Relaxed crystal structures

Cu2SnBr6 (R-3), relaxed in r2SCAN+rVV10:
{"group": "R-3", "cell": {"a": 6.671, "c": 18.73}, "sites": [["Cu", "6c", 0, 0, 0.2614], ["Sn", "3a", 0, 0, 0], ["Br", "18f", 0.0174, 0.3336, 0.0825]]}

Cu2SnBr6 (P21/c), relaxed in r2SCAN+rVV10:
{"group": "P2_1/c", "cell": {"a": 6.555, "b": 11.566, "c": 6.559, "beta": 79.49}, "sites": [["Sn", "2a", 0, 0, 0], ["Cu", "4e", 0.5559, 0.1534, 0.899], ["Br", "4e", 0.2282, -0.0011, 0.2905], ["Br", "4e", 0.2352, 0.1685, 0.7954], ["Br", "4e", 0.2692, 0.8369, 0.8091]]}

In2SnBr6 (R3), relaxed in r2SCAN+rVV10:
{"group": "R3", "cell": {"a": 7.441, "c": 18.257}, "sites": [["In", "3a", 0, 0, 0], ["In", "3a", 0, 0, 0.2746], ["Sn", "3a", 0, 0, 0.4766], ["Br", "9b", 0.0155, 0.4445, 0.039], ["Br", "9b", 0.0831, 0.7504, 0.8666]]}

In2SnBr6 (P21/c), relaxed in r2SCAN+rVV10:
{"group": "P2_1/c", "cell": {"a": 12.052, "b": 8.418, "c": 13.099, "beta": 104.99}, "sites": [["Sn", "4e", 0.0061, 0.2086, 0.232], ["In", "4e", 0.3208, 0.9106, 0.186], ["In", "4e", 0.3325, 0.2545, 0.4409], ["Br", "4e", 0.0874, 0.4309, 0.3999], ["Br", "4e", 0.8693, 0.4965, 0.1131], ["Br", "4e", 0.2002, 0.663, 0.1911], ["Br", "4e", 0.2431, 0.1964, 0.168], ["Br", "4e", 0.4879, 0.9404, 0.3454], ["Br", "4e", 0.3793, 0.8595, 0.0179]]}
